Relaxed structures: Fm-3m Al(100) on Ibam SiSe2(010)

9 cells of Al(100) on 2 of SiSe2(010), with [01-1] along [101]; the film is strained by +0.7% and −1.9% in the plane and +0.9% along its normal. The learned potential PET-MAD placed the film on the substrate, for up to three pairs of terminations. DFT then relaxed up to 6 Å on each side of the interface, with the rest of the substrate held and the rest of the film rigid, and the same atoms of each slab alone.

The strained slab of Fm-3m Al(100) alone (Al54), relaxed in r2SCAN+rVV10:
54
Lattice="5.8508 6.0077 0 -5.8508 6.0077 0 0 0 24" pbc="T T F"
Al -0.98 2.309 7.094
Al -2.93 4.312 7.094
Al 0.97 4.312 7.094
Al -4.88 6.315 7.094
Al -0.98 6.315 7.094
Al 2.921 6.315 7.094
Al -2.93 8.317 7.094
Al 0.97 8.317 7.094
Al -0.98 10.32 7.094
Al 0.97 2.309 9.068
Al -0.98 4.312 9.068
Al 2.921 4.312 9.068
Al -2.93 6.315 9.068
Al 0.97 6.315 9.068
Al 4.871 6.315 9.068
Al -0.98 8.317 9.068
Al 2.921 8.317 9.068
Al 0.97 10.32 9.068
Al -0.98 2.309 10.99
Al -2.93 4.312 10.99
Al 0.97 4.312 10.99
Al -4.88 6.315 10.99
Al -0.98 6.315 10.99
Al 2.92 6.315 10.99
Al -2.93 8.317 10.99
Al 0.97 8.317 10.99
Al -0.98 10.32 10.99
Al 0.97 2.309 13.014
Al -0.98 4.312 13.014
Al 2.92 4.312 13.014
Al -2.931 6.315 13.014
Al 0.97 6.315 13.014
Al 4.87 6.315 13.014
Al -0.98 8.317 13.014
Al 2.92 8.317 13.014
Al 0.97 10.32 13.014
Al -0.98 2.309 15.038
Al -2.93 4.311 15.038
Al 0.971 4.311 15.038
Al -4.88 6.314 15.038
Al -0.98 6.314 15.038
Al 2.921 6.314 15.038
Al -2.93 8.317 15.038
Al 0.971 8.317 15.038
Al -0.98 10.319 15.038
Al 0.971 2.308 17.078
Al -0.979 4.311 17.078
Al 2.922 4.311 17.078
Al -2.929 6.313 17.078
Al 0.971 6.313 17.078
Al 4.872 6.313 17.078
Al -0.979 8.316 17.078
Al 2.922 8.316 17.078
Al 0.971 10.319 17.078
